Relaxed surfaces of CuRu2O6 (P321)

Miller indices refer to the conventional cell with roughly a = 8.6 Å, c = 4.4 Å. A slab's termination, or an adsorbate's site, needn't be the most stable one. Unless it was free, the lattice is the bulk crystal's, which may come from another functional.

A (10-10) slab with C added as an adsorbate (1 C, 6 Cu, 36 O and 12 Ru atoms), relaxed in RPBE with the first 30 atoms held:
55
Lattice="-8.7881 0 0 -4.394 -8.619 0 0 0 21.2596" pbc="T T F"
O -11.351 -6.035 5.843
O -6.957 -6.035 5.843
O -7.743 -2.975 5.975
O -3.349 -2.975 5.975
O -7.672 -0.103 6.153
O -3.278 -0.103 6.153
Cu -10.866 -4.281 6.721
Cu -6.472 -4.281 6.721
Ru -8.535 -1.617 6.833
Ru -4.141 -1.617 6.833
Ru -11.074 -7.31 7.041
Ru -6.68 -7.31 7.041
O -9.825 -8.535 7.528
O -5.431 -8.535 7.528
O -9.949 -2.734 7.617
O -5.555 -2.734 7.617
O -9.844 -5.665 7.767
O -5.45 -5.665 7.767
O -12.114 -7.096 8.572
O -7.72 -7.096 8.572
O -7.678 -4.173 8.62
O -3.284 -4.173 8.62
O -7.731 -1.403 8.556
O -3.337 -1.403 8.556
Cu -8.788 -8.56 9.38
Cu -4.394 -8.56 9.38
Ru -8.788 -5.486 9.38
Ru -4.394 -5.486 9.38
Ru -6.591 -2.754 9.38
Ru -2.197 -2.754 9.38
O -9.894 -4.182 10.131
O -5.517 -4.179 10.135
O -5.532 -1.406 10.11
O -9.859 -7.094 10.203
O -5.477 -7.107 10.176
O -1.063 -1.405 10.203
O -7.713 -5.657 10.992
O -3.36 -5.686 10.988
O -3.222 -2.794 11.132
O -7.646 -2.745 11.121
O -12.135 -8.532 11.224
O -7.778 -8.545 11.246
Ru -10.886 -7.34 11.737
Ru -6.499 -7.321 11.713
Ru -9.044 -1.653 11.919
Cu -6.673 -4.269 12.017
Cu -2.358 -4.307 12.029
Ru -4.441 -1.597 12.291
O -1.118 -0.13 12.576
O -5.538 -0.018 12.705
O -9.838 -3.004 12.773
O -6.218 -6.069 12.918
O -10.643 -6.011 12.894
O -5.472 -3.042 12.876
C -3.463 -1.456 13.653

A (10-10) slab with C added as an adsorbate (1 C, 6 Cu, 36 O and 12 Ru atoms), relaxed in RPBE with the first 30 atoms held:
55
Lattice="-8.7881 0 0 -4.394 -8.619 0 0 0 21.2596" pbc="T T F"
O -11.351 -6.035 5.843
O -6.957 -6.035 5.843
O -7.743 -2.975 5.975
O -3.349 -2.975 5.975
O -7.672 -0.103 6.153
O -3.278 -0.103 6.153
Cu -10.866 -4.281 6.721
Cu -6.472 -4.281 6.721
Ru -8.535 -1.617 6.833
Ru -4.141 -1.617 6.833
Ru -11.074 -7.31 7.041
Ru -6.68 -7.31 7.041
O -9.825 -8.535 7.528
O -5.431 -8.535 7.528
O -9.949 -2.734 7.617
O -5.555 -2.734 7.617
O -9.844 -5.665 7.767
O -5.45 -5.665 7.767
O -12.114 -7.096 8.572
O -7.72 -7.096 8.572
O -7.678 -4.173 8.62
O -3.284 -4.173 8.62
O -7.731 -1.403 8.556
O -3.337 -1.403 8.556
Cu -8.788 -8.56 9.38
Cu -4.394 -8.56 9.38
Ru -8.788 -5.486 9.38
Ru -4.394 -5.486 9.38
Ru -6.591 -2.754 9.38
Ru -2.197 -2.754 9.38
O -10.012 -7.042 10.207
O -5.443 -4.147 10.173
O -5.406 -7.025 10.286
O -9.732 -3.968 10.33
O -0.929 -1.409 10.261
O -5.479 -1.249 10.302
O -7.799 -5.846 10.95
O -3.341 -5.558 11.038
O -3.219 -2.604 11.054
O -7.288 -3.016 11.234
Ru -9.002 -2.491 11.604
Ru -6.498 -6.821 11.816
Ru -4.322 -1.1 11.846
O -7.16 -8.602 11.937
Ru -10.876 -6.948 11.86
Cu -2.623 -4.114 12.225
O -7.871 -0.831 12.312
O -9.736 -8.294 12.509
C -12.537 -8.228 12.467
Cu -5.779 -3.839 12.46
O -4.745 -7.683 12.962
O -6.202 -5.562 13.038
O -10.055 -2.909 12.963
O -10.696 -5.713 13.115
O -4.858 -2.327 13.059

A (10-10) slab (6 Cu, 36 O and 12 Ru atoms), relaxed in RPBE with the first 30 atoms held:
54
Lattice="-8.7881 0 0 -4.394 -8.619 0 0 0 21.2596" pbc="T T F"
O -11.351 -6.035 5.843
O -6.957 -6.035 5.843
O -7.743 -2.975 5.975
O -3.349 -2.975 5.975
O -7.672 -0.103 6.153
O -3.278 -0.103 6.153
Cu -10.866 -4.281 6.721
Cu -6.472 -4.281 6.721
Ru -8.535 -1.617 6.833
Ru -4.141 -1.617 6.833
Ru -11.074 -7.31 7.041
Ru -6.68 -7.31 7.041
O -9.825 -8.535 7.528
O -5.431 -8.535 7.528
O -9.949 -2.734 7.617
O -5.555 -2.734 7.617
O -9.844 -5.665 7.767
O -5.45 -5.665 7.767
O -12.114 -7.096 8.572
O -7.72 -7.096 8.572
O -7.678 -4.173 8.62
O -3.284 -4.173 8.62
O -7.731 -1.403 8.556
O -3.337 -1.403 8.556
Cu -8.788 -8.56 9.38
Cu -4.394 -8.56 9.38
Ru -8.788 -5.486 9.38
Ru -4.394 -5.486 9.38
Ru -6.591 -2.754 9.38
Ru -2.197 -2.754 9.38
O -9.899 -4.174 10.14
O -5.505 -4.175 10.138
O -9.856 -7.095 10.187
O -5.462 -7.097 10.186
O -5.453 -1.401 10.203
O -1.056 -1.405 10.202
O -7.729 -5.664 10.99
O -3.336 -5.663 10.992
O -7.629 -2.735 11.142
O -3.233 -2.733 11.143
O -12.148 -8.533 11.231
O -7.752 -8.536 11.231
Ru -10.897 -7.308 11.717
Ru -6.504 -7.309 11.717
Ru -9.042 -1.617 11.925
Ru -4.648 -1.617 11.926
Cu -6.712 -4.281 12.041
Cu -2.316 -4.28 12.039
O -5.512 -0.104 12.603
O -1.116 -0.103 12.604
O -9.834 -2.975 12.784
O -5.438 -2.976 12.784
O -10.616 -6.036 12.917
O -6.231 -6.038 12.919

A (10-10) slab with H added as an adsorbate (12 Cu, 1 H, 72 O and 24 Ru atoms, net moment 7.1 μB), relaxed in r2SCAN with the first 54 atoms held:
109
Lattice="-8.626 0 0 -4.313 -8.4971 0 0 0 28.525" pbc="T T F"
O -11.169 -5.935 5.86
O -6.856 -5.935 5.86
O -7.578 -2.968 6.002
O -3.265 -2.968 6.002
O -7.476 -0.115 6.147
O -3.163 -0.115 6.147
Cu -10.683 -4.248 6.772
Cu -6.37 -4.248 6.772
Ru -8.376 -1.595 6.824
Ru -4.063 -1.595 6.824
Ru -10.846 -7.202 7.039
Ru -6.533 -7.202 7.039
O -9.608 -8.45 7.554
O -5.295 -8.45 7.554
O -9.748 -2.742 7.613
O -5.435 -2.742 7.613
O -9.654 -5.618 7.704
O -5.341 -5.618 7.704
O -11.88 -7.03 8.537
O -7.567 -7.03 8.537
O -7.583 -1.379 8.504
O -3.27 -1.379 8.504
O -7.527 -4.137 8.593
O -3.214 -4.137 8.593
Cu -8.674 -8.455 9.326
Cu -4.361 -8.455 9.326
Ru -8.649 -5.478 9.33
Ru -4.336 -5.478 9.33
Ru -6.452 -2.715 9.33
Ru -2.139 -2.715 9.33
O -9.673 -6.98 10.115
O -5.36 -6.98 10.115
O -9.69 -4.13 10.14
O -5.377 -4.13 10.14
O -5.342 -1.41 10.182
O -1.029 -1.41 10.182
O -7.509 -5.664 10.932
O -3.196 -5.664 10.932
O -7.491 -2.773 10.973
O -3.178 -2.773 10.973
O -7.585 -0.017 10.988
O -3.272 -0.017 10.988
Ru -10.791 -7.124 11.669
Ru -6.478 -7.124 11.669
Cu -6.467 -4.235 11.812
Cu -2.154 -4.235 11.812
Ru -8.617 -1.46 11.876
Ru -4.304 -1.46 11.876
O -5.426 -0.02 12.529
O -1.113 -0.02 12.529
O -9.708 -5.729 12.553
O -5.395 -5.729 12.553
O -9.705 -2.838 12.701
O -5.392 -2.838 12.701
O -11.862 -7.088 13.321
O -7.542 -7.087 13.327
O -7.52 -4.265 13.492
O -3.204 -4.269 13.492
O -7.546 -1.479 13.474
O -3.229 -1.478 13.472
Ru -4.321 -5.713 14.144
Cu -10.785 -8.485 14.213
Cu -6.469 -8.481 14.222
Ru -8.632 -5.71 14.152
Ru -6.47 -2.876 14.351
Ru -2.146 -2.878 14.352
O -9.757 -7.024 15.047
O -9.673 -4.269 15.027
O -5.369 -4.273 15.018
O -5.443 -7.024 15.066
O -5.428 -1.419 15.098
O -1.116 -1.418 15.102
O -7.587 -5.669 15.848
O -3.283 -5.672 15.836
O -11.87 -8.389 15.89
O -7.549 -8.38 15.899
O -7.582 -2.745 15.922
O -3.266 -2.741 15.906
Cu -4.281 -4.201 16.649
Ru -10.792 -6.969 16.694
Ru -6.47 -6.956 16.718
Cu -8.575 -4.203 16.699
Ru -8.604 -1.23 16.708
Ru -4.294 -1.227 16.688
O -9.719 -8.383 17.434
O -5.398 -8.378 17.456
O -9.659 -5.612 17.512
O -5.345 -5.59 17.527
O -9.683 -2.768 17.522
O -5.382 -2.773 17.491
O -7.59 -1.365 18.333
O -3.286 -1.381 18.315
O -11.791 -6.979 18.412
O -7.505 -6.978 18.428
O -3.341 -4.222 18.388
O -7.651 -4.18 18.539
Ru -6.398 -2.935 19
Ru -2.112 -2.935 19
Ru -8.877 -5.822 19.198
Ru -4.415 -5.688 19.162
Cu -10.891 -8.483 19.275
Cu -2.286 -0.021 19.264
O -9.846 -4.369 19.887
O -5.427 -4.326 19.93
O -9.675 -7.191 20.038
O -5.339 -7.244 20.106
O -6.058 -1.652 20.171
O -1.797 -1.68 20.204
H -5.678 -6.931 20.954

A (10-10) slab with CH3 added as an adsorbate (1 C, 12 Cu, 3 H, 72 O and 24 Ru atoms, net moment 6 μB), relaxed in r2SCAN with the first 54 atoms held:
112
Lattice="-8.626 0 0 -4.313 -8.4971 0 0 0 28.525" pbc="T T F"
O -11.169 -5.935 5.86
O -6.856 -5.935 5.86
O -7.578 -2.968 6.002
O -3.265 -2.968 6.002
O -7.476 -0.115 6.147
O -3.163 -0.115 6.147
Cu -10.683 -4.248 6.772
Cu -6.37 -4.248 6.772
Ru -8.376 -1.595 6.824
Ru -4.063 -1.595 6.824
Ru -10.846 -7.202 7.039
Ru -6.533 -7.202 7.039
O -9.608 -8.45 7.554
O -5.295 -8.45 7.554
O -9.748 -2.742 7.613
O -5.435 -2.742 7.613
O -9.654 -5.618 7.704
O -5.341 -5.618 7.704
O -11.88 -7.03 8.537
O -7.567 -7.03 8.537
O -7.583 -1.379 8.504
O -3.27 -1.379 8.504
O -7.527 -4.137 8.593
O -3.214 -4.137 8.593
Cu -8.674 -8.455 9.326
Cu -4.361 -8.455 9.326
Ru -8.649 -5.478 9.33
Ru -4.336 -5.478 9.33
Ru -6.452 -2.715 9.33
Ru -2.139 -2.715 9.33
O -9.673 -6.98 10.115
O -5.36 -6.98 10.115
O -9.69 -4.13 10.14
O -5.377 -4.13 10.14
O -5.342 -1.41 10.182
O -1.029 -1.41 10.182
O -7.509 -5.664 10.932
O -3.196 -5.664 10.932
O -7.491 -2.773 10.973
O -3.178 -2.773 10.973
O -7.585 -0.017 10.988
O -3.272 -0.017 10.988
Ru -10.791 -7.124 11.669
Ru -6.478 -7.124 11.669
Cu -6.467 -4.235 11.812
Cu -2.154 -4.235 11.812
Ru -8.617 -1.46 11.876
Ru -4.304 -1.46 11.876
O -5.426 -0.02 12.529
O -1.113 -0.02 12.529
O -9.708 -5.729 12.553
O -5.395 -5.729 12.553
O -9.705 -2.838 12.701
O -5.392 -2.838 12.701
O -11.861 -7.084 13.322
O -7.546 -7.084 13.327
O -7.522 -4.265 13.491
O -3.204 -4.272 13.492
O -7.547 -1.479 13.474
O -3.23 -1.475 13.472
Ru -4.323 -5.71 14.147
Cu -10.788 -8.481 14.211
Cu -6.468 -8.483 14.22
Ru -8.634 -5.708 14.154
Ru -6.47 -2.873 14.35
Ru -2.145 -2.88 14.351
O -9.673 -4.274 15.029
O -5.368 -4.273 15.016
O -9.764 -7.021 15.052
O -5.441 -7.019 15.062
O -5.432 -1.416 15.097
O -1.112 -1.42 15.103
O -7.586 -5.664 15.847
O -3.286 -5.66 15.848
O -11.872 -8.384 15.892
O -7.545 -8.386 15.896
O -7.581 -2.742 15.923
O -3.271 -2.742 15.9
Ru -10.793 -6.964 16.701
Ru -6.471 -6.962 16.717
Cu -8.563 -4.208 16.71
Cu -4.289 -4.206 16.666
Ru -8.601 -1.228 16.706
Ru -4.295 -1.232 16.677
O -9.717 -8.382 17.431
O -5.392 -8.39 17.46
O -9.651 -5.613 17.526
O -5.356 -5.604 17.541
O -9.681 -2.781 17.518
O -5.39 -2.782 17.478
O -7.582 -1.363 18.333
O -3.295 -1.396 18.302
O -11.799 -6.966 18.429
O -7.499 -6.992 18.409
O -3.345 -4.215 18.404
O -7.645 -4.181 18.571
Ru -2.111 -2.955 18.992
Ru -6.383 -2.931 19.003
Ru -8.852 -5.813 19.199
Ru -4.441 -5.72 19.192
Cu -10.846 -8.484 19.251
Cu -2.314 -0.044 19.259
O -9.851 -4.385 19.907
O -5.398 -4.308 19.924
O -9.649 -7.187 20.033
O -5.437 -7.201 20.108
O -1.796 -1.689 20.194
O -6.047 -1.649 20.179
H -8.456 0 21.1
C -4.683 -7.557 21.254
H -3.946 -6.767 21.486
H -5.342 -7.65 22.121

A (10-10) slab with O added as an adsorbate (6 Cu, 37 O and 12 Ru atoms), relaxed in RPBE with the first 30 atoms held:
55
Lattice="-8.7881 0 0 -4.394 -8.619 0 0 0 21.2596" pbc="T T F"
O -11.351 -6.035 5.843
O -6.957 -6.035 5.843
O -7.743 -2.975 5.975
O -3.349 -2.975 5.975
O -7.672 -0.103 6.153
O -3.278 -0.103 6.153
Cu -10.866 -4.281 6.721
Cu -6.472 -4.281 6.721
Ru -8.535 -1.617 6.833
Ru -4.141 -1.617 6.833
Ru -11.074 -7.31 7.041
Ru -6.68 -7.31 7.041
O -9.825 -8.535 7.528
O -5.431 -8.535 7.528
O -9.949 -2.734 7.617
O -5.555 -2.734 7.617
O -9.844 -5.665 7.767
O -5.45 -5.665 7.767
O -12.114 -7.096 8.572
O -7.72 -7.096 8.572
O -7.678 -4.173 8.62
O -3.284 -4.173 8.62
O -7.731 -1.403 8.556
O -3.337 -1.403 8.556
Cu -8.788 -8.56 9.38
Cu -4.394 -8.56 9.38
Ru -8.788 -5.486 9.38
Ru -4.394 -5.486 9.38
Ru -6.591 -2.754 9.38
Ru -2.197 -2.754 9.38
O -9.897 -4.179 10.134
O -5.509 -4.177 10.135
O -9.885 -7.092 10.174
O -5.466 -7.09 10.173
O -1.08 -1.39 10.206
O -5.419 -1.414 10.256
O -7.745 -5.665 10.983
O -3.348 -5.681 11
O -3.254 -2.797 11.137
O -7.658 -2.748 11.093
O -12.163 -8.543 11.197
O -7.772 -8.464 11.191
Ru -10.911 -7.327 11.699
Ru -6.48 -7.313 11.718
Ru -9.032 -1.626 11.906
Cu -6.737 -4.294 12.008
Cu -2.323 -4.302 12.029
Ru -4.51 -1.605 12.121
O -5.591 -0.082 12.606
O -1.108 -0.094 12.577
O -5.563 -2.924 12.722
O -9.827 -2.974 12.766
O -10.614 -6.037 12.888
O -6.234 -6.032 12.911
O -3.422 -1.359 13.429

A (10-10) slab with CO added as an adsorbate (1 C, 6 Cu, 37 O and 12 Ru atoms), relaxed in RPBE with the first 30 atoms held:
56
Lattice="-8.7881 0 0 -4.394 -8.619 0 0 0 21.2596" pbc="T T F"
O -11.351 -6.035 5.843
O -6.957 -6.035 5.843
O -7.743 -2.975 5.975
O -3.349 -2.975 5.975
O -7.672 -0.103 6.153
O -3.278 -0.103 6.153
Cu -10.866 -4.281 6.721
Cu -6.472 -4.281 6.721
Ru -8.535 -1.617 6.833
Ru -4.141 -1.617 6.833
Ru -11.074 -7.31 7.041
Ru -6.68 -7.31 7.041
O -9.825 -8.535 7.528
O -5.431 -8.535 7.528
O -9.949 -2.734 7.617
O -5.555 -2.734 7.617
O -9.844 -5.665 7.767
O -5.45 -5.665 7.767
O -12.114 -7.096 8.572
O -7.72 -7.096 8.572
O -7.678 -4.173 8.62
O -3.284 -4.173 8.62
O -7.731 -1.403 8.556
O -3.337 -1.403 8.556
Cu -8.788 -8.56 9.38
Cu -4.394 -8.56 9.38
Ru -8.788 -5.486 9.38
Ru -4.394 -5.486 9.38
Ru -6.591 -2.754 9.38
Ru -2.197 -2.754 9.38
O -9.908 -4.178 10.127
O -5.5 -4.181 10.137
O -9.866 -7.096 10.178
O -5.464 -7.092 10.191
O -5.459 -1.398 10.199
O -1.073 -1.416 10.214
O -7.748 -5.667 10.987
O -3.32 -5.661 10.993
O -7.609 -2.771 11.121
O -3.265 -2.74 11.119
O -12.154 -8.548 11.249
O -7.757 -8.522 11.221
Ru -10.898 -7.296 11.711
Ru -6.505 -7.313 11.718
Ru -4.649 -1.622 11.92
Cu -6.729 -4.287 12.025
Cu -2.313 -4.247 11.998
Ru -8.939 -1.568 12.059
O -5.512 -0.108 12.59
O -1.149 -0.033 12.648
O -9.89 -2.999 12.778
O -5.445 -2.982 12.776
O -10.612 -6.041 12.919
O -6.243 -6.009 12.898
C -8.047 -1.523 13.788
O -7.626 -1.471 14.854

A (10-10) slab with CO added as an adsorbate (1 C, 6 Cu, 37 O and 12 Ru atoms), relaxed in RPBE with the first 30 atoms held:
56
Lattice="-8.7881 0 0 -4.394 -8.619 0 0 0 21.2596" pbc="T T F"
O -11.351 -6.035 5.843
O -6.957 -6.035 5.843
O -7.743 -2.975 5.975
O -3.349 -2.975 5.975
O -7.672 -0.103 6.153
O -3.278 -0.103 6.153
Cu -10.866 -4.281 6.721
Cu -6.472 -4.281 6.721
Ru -8.535 -1.617 6.833
Ru -4.141 -1.617 6.833
Ru -11.074 -7.31 7.041
Ru -6.68 -7.31 7.041
O -9.825 -8.535 7.528
O -5.431 -8.535 7.528
O -9.949 -2.734 7.617
O -5.555 -2.734 7.617
O -9.844 -5.665 7.767
O -5.45 -5.665 7.767
O -12.114 -7.096 8.572
O -7.72 -7.096 8.572
O -7.678 -4.173 8.62
O -3.284 -4.173 8.62
O -7.731 -1.403 8.556
O -3.337 -1.403 8.556
Cu -8.788 -8.56 9.38
Cu -4.394 -8.56 9.38
Ru -8.788 -5.486 9.38
Ru -4.394 -5.486 9.38
Ru -6.591 -2.754 9.38
Ru -2.197 -2.754 9.38
O -9.893 -4.167 10.12
O -5.496 -4.175 10.125
O -9.873 -7.086 10.2
O -5.48 -7.073 10.188
O -5.438 -1.412 10.184
O -1.028 -1.398 10.231
O -7.742 -5.658 11.006
O -3.331 -5.667 10.996
O -7.598 -2.774 11.058
O -12.143 -8.563 11.195
O -7.791 -8.468 11.24
O -3.204 -2.698 11.197
Ru -10.885 -7.337 11.735
Ru -6.534 -7.247 11.712
Ru -4.657 -1.626 11.906
Ru -8.918 -1.434 11.962
Cu -6.795 -4.263 12.053
Cu -2.941 -4.406 12.401
O -5.524 -8.597 12.586
O -5.537 -0.147 12.627
O -5.472 -2.997 12.758
O -6.274 -5.972 12.936
O -10.829 -6.229 13.08
O -8.948 -2.589 13.214
C -2.894 -3.729 14.155
O -2.839 -3.446 15.26

A (10-10) slab with CO added as an adsorbate (1 C, 6 Cu, 37 O and 12 Ru atoms), relaxed in RPBE with the first 30 atoms held:
56
Lattice="-8.7881 0 0 -4.394 -8.619 0 0 0 21.2596" pbc="T T F"
O -11.351 -6.035 5.843
O -6.957 -6.035 5.843
O -7.743 -2.975 5.975
O -3.349 -2.975 5.975
O -7.672 -0.103 6.153
O -3.278 -0.103 6.153
Cu -10.866 -4.281 6.721
Cu -6.472 -4.281 6.721
Ru -8.535 -1.617 6.833
Ru -4.141 -1.617 6.833
Ru -11.074 -7.31 7.041
Ru -6.68 -7.31 7.041
O -9.825 -8.535 7.528
O -5.431 -8.535 7.528
O -9.949 -2.734 7.617
O -5.555 -2.734 7.617
O -9.844 -5.665 7.767
O -5.45 -5.665 7.767
O -12.114 -7.096 8.572
O -7.72 -7.096 8.572
O -7.678 -4.173 8.62
O -3.284 -4.173 8.62
O -7.731 -1.403 8.556
O -3.337 -1.403 8.556
Cu -8.788 -8.56 9.38
Cu -4.394 -8.56 9.38
Ru -8.788 -5.486 9.38
Ru -4.394 -5.486 9.38
Ru -6.591 -2.754 9.38
Ru -2.197 -2.754 9.38
O -5.547 -7.074 10.21
O -5.483 -4.154 10.159
O -9.891 -4.149 10.156
O -1.08 -1.33 10.206
O -9.821 -7.055 10.251
O -5.467 -1.392 10.288
O -3.345 -5.775 10.939
O -12.117 -8.542 11.094
O -7.639 -2.729 11.12
O -7.828 -5.577 11.171
O -7.836 -8.475 11.414
O -3.103 -2.651 11.438
Ru -11.027 -7.095 11.695
Ru -6.488 -7.27 11.798
Ru -8.818 -1.337 11.824
Cu -6.648 -4.21 12.038
Ru -4.779 -1.386 12.077
Cu -9.317 -4.652 12.21
C -2.492 -2.467 12.601
O -1.046 0 12.669
O -5.532 -2.873 12.784
O -10.022 -2.827 12.788
O -5.736 -0.02 12.762
O -6.097 -5.96 12.93
O -10.33 -6.055 12.956
O -3.153 -1.881 13.507

A (10-10) slab with O2H added as an adsorbate (12 Cu, 1 H, 74 O and 24 Ru atoms, net moment 8.2 μB), relaxed in r2SCAN with the first 54 atoms held:
111
Lattice="-8.626 0 0 -4.313 -8.4971 0 0 0 28.525" pbc="T T F"
O -11.169 -5.935 5.86
O -6.856 -5.935 5.86
O -7.578 -2.968 6.002
O -3.265 -2.968 6.002
O -7.476 -0.115 6.147
O -3.163 -0.115 6.147
Cu -10.683 -4.248 6.772
Cu -6.37 -4.248 6.772
Ru -8.376 -1.595 6.824
Ru -4.063 -1.595 6.824
Ru -10.846 -7.202 7.039
Ru -6.533 -7.202 7.039
O -9.608 -8.45 7.554
O -5.295 -8.45 7.554
O -9.748 -2.742 7.613
O -5.435 -2.742 7.613
O -9.654 -5.618 7.704
O -5.341 -5.618 7.704
O -11.88 -7.03 8.537
O -7.567 -7.03 8.537
O -7.583 -1.379 8.504
O -3.27 -1.379 8.504
O -7.527 -4.137 8.593
O -3.214 -4.137 8.593
Cu -8.674 -8.455 9.326
Cu -4.361 -8.455 9.326
Ru -8.649 -5.478 9.33
Ru -4.336 -5.478 9.33
Ru -6.452 -2.715 9.33
Ru -2.139 -2.715 9.33
O -9.673 -6.98 10.115
O -5.36 -6.98 10.115
O -9.69 -4.13 10.14
O -5.377 -4.13 10.14
O -5.342 -1.41 10.182
O -1.029 -1.41 10.182
O -7.509 -5.664 10.932
O -3.196 -5.664 10.932
O -7.491 -2.773 10.973
O -3.178 -2.773 10.973
O -7.585 -0.017 10.988
O -3.272 -0.017 10.988
Ru -10.791 -7.124 11.669
Ru -6.478 -7.124 11.669
Cu -6.467 -4.235 11.812
Cu -2.154 -4.235 11.812
Ru -8.617 -1.46 11.876
Ru -4.304 -1.46 11.876
O -5.426 -0.02 12.529
O -1.113 -0.02 12.529
O -9.708 -5.729 12.553
O -5.395 -5.729 12.553
O -9.705 -2.838 12.701
O -5.392 -2.838 12.701
O -11.856 -7.083 13.324
O -7.547 -7.087 13.324
O -7.519 -4.264 13.488
O -3.196 -4.269 13.495
O -7.543 -1.48 13.469
O -3.232 -1.481 13.476
Ru -8.635 -5.709 14.148
Ru -4.322 -5.701 14.146
Cu -10.78 -8.484 14.212
Cu -6.477 -8.482 14.221
Ru -6.459 -2.878 14.354
Ru -2.152 -2.877 14.361
O -5.441 -7.017 15.049
O -9.664 -4.267 15.041
O -5.361 -4.271 15.018
O -9.76 -7.015 15.054
O -5.422 -1.418 15.087
O -1.125 -1.422 15.095
O -7.587 -5.652 15.836
O -11.875 -8.379 15.873
O -7.55 -8.383 15.903
O -3.288 -5.653 15.853
O -3.278 -2.761 15.92
O -7.575 -2.728 15.903
Ru -10.809 -6.969 16.697
Ru -6.451 -6.929 16.694
Cu -8.575 -4.205 16.692
Cu -4.274 -4.243 16.731
Ru -8.601 -1.227 16.692
Ru -4.282 -1.233 16.696
O -9.728 -8.394 17.428
O -5.399 -8.375 17.423
O -9.68 -5.623 17.524
O -9.69 -2.783 17.474
O -5.358 -2.796 17.485
O -5.363 -5.638 17.553
O -7.6 -1.373 18.308
O -3.277 -1.371 18.328
O -11.815 -7.01 18.397
O -7.511 -6.976 18.386
O -7.631 -4.197 18.433
O -3.311 -4.203 18.548
Ru -6.395 -2.968 18.984
Ru -2.063 -2.951 19.001
Cu -6.568 -8.49 19.212
Ru -8.865 -5.852 19.195
Cu -10.901 -8.489 19.27
Ru -4.469 -5.817 19.309
O -9.711 -4.356 19.866
O -5.474 -4.328 19.878
O -9.633 -7.23 20.002
O -5.408 -7.248 20.021
O -6.1 -1.677 20.147
O -1.731 -1.673 20.161
O -3.454 -5.927 20.938
H -4.352 -7.523 21.203
O -12.118 -7.148 21.579

A (10-10) slab with O2H added as an adsorbate (12 Cu, 1 H, 74 O and 24 Ru atoms, net moment 8.5 μB), relaxed in r2SCAN with the first 54 atoms held:
111
Lattice="-8.626 0 0 -4.313 -8.4971 0 0 0 28.525" pbc="T T F"
O -11.169 -5.935 5.86
O -6.856 -5.935 5.86
O -7.578 -2.968 6.002
O -3.265 -2.968 6.002
O -7.476 -0.115 6.147
O -3.163 -0.115 6.147
Cu -10.683 -4.248 6.772
Cu -6.37 -4.248 6.772
Ru -8.376 -1.595 6.824
Ru -4.063 -1.595 6.824
Ru -10.846 -7.202 7.039
Ru -6.533 -7.202 7.039
O -9.608 -8.45 7.554
O -5.295 -8.45 7.554
O -9.748 -2.742 7.613
O -5.435 -2.742 7.613
O -9.654 -5.618 7.704
O -5.341 -5.618 7.704
O -11.88 -7.03 8.537
O -7.567 -7.03 8.537
O -7.583 -1.379 8.504
O -3.27 -1.379 8.504
O -7.527 -4.137 8.593
O -3.214 -4.137 8.593
Cu -8.674 -8.455 9.326
Cu -4.361 -8.455 9.326
Ru -8.649 -5.478 9.33
Ru -4.336 -5.478 9.33
Ru -6.452 -2.715 9.33
Ru -2.139 -2.715 9.33
O -9.673 -6.98 10.115
O -5.36 -6.98 10.115
O -9.69 -4.13 10.14
O -5.377 -4.13 10.14
O -5.342 -1.41 10.182
O -1.029 -1.41 10.182
O -7.509 -5.664 10.932
O -3.196 -5.664 10.932
O -7.491 -2.773 10.973
O -3.178 -2.773 10.973
O -7.585 -0.017 10.988
O -3.272 -0.017 10.988
Ru -10.791 -7.124 11.669
Ru -6.478 -7.124 11.669
Cu -6.467 -4.235 11.812
Cu -2.154 -4.235 11.812
Ru -8.617 -1.46 11.876
Ru -4.304 -1.46 11.876
O -5.426 -0.02 12.529
O -1.113 -0.02 12.529
O -9.708 -5.729 12.553
O -5.395 -5.729 12.553
O -9.705 -2.838 12.701
O -5.392 -2.838 12.701
O -11.856 -7.092 13.322
O -7.548 -7.083 13.323
O -7.512 -4.265 13.499
O -3.203 -4.27 13.493
O -7.542 -1.478 13.472
O -3.233 -1.478 13.471
Ru -4.315 -5.709 14.143
Cu -10.781 -8.487 14.218
Cu -6.481 -8.478 14.215
Ru -8.636 -5.706 14.15
Ru -6.46 -2.87 14.362
Ru -2.158 -2.875 14.351
O -9.754 -7.027 15.049
O -5.451 -7.015 15.047
O -9.673 -4.269 15.042
O -5.354 -4.265 15.045
O -5.42 -1.416 15.096
O -1.132 -1.416 15.086
O -3.277 -5.678 15.823
O -7.604 -5.65 15.848
O -11.883 -8.389 15.885
O -7.552 -8.376 15.898
O -7.593 -2.729 15.905
O -3.268 -2.74 15.911
Ru -10.805 -6.982 16.692
Ru -6.463 -6.93 16.692
Cu -8.622 -4.194 16.703
Cu -4.27 -4.218 16.68
Ru -8.639 -1.24 16.684
Ru -4.263 -1.223 16.72
O -9.723 -8.392 17.43
O -5.413 -8.375 17.43
O -9.666 -5.658 17.523
O -5.354 -5.64 17.526
O -9.719 -2.764 17.504
O -5.377 -2.755 17.481
O -7.627 -1.356 18.306
O -11.795 -7.003 18.396
O -7.486 -6.989 18.408
O -7.634 -4.206 18.403
O -3.285 -4.245 18.361
O -3.283 -1.372 18.358
Ru -6.46 -2.911 18.923
Ru -2.081 -3.019 19.08
Cu -6.45 -8.492 19.214
Ru -8.855 -5.916 19.193
Cu -10.931 -8.486 19.27
Ru -4.438 -5.738 19.26
O -9.672 -4.413 19.842
O -5.493 -4.247 19.861
O -9.677 -7.253 20.019
O -5.3 -7.136 20.014
O -6.127 -1.67 20.146
O -1.616 -1.659 20.108
O -3.364 -5.244 20.834
H -4.255 -3.603 20.763
O -3.289 -3.82 20.927
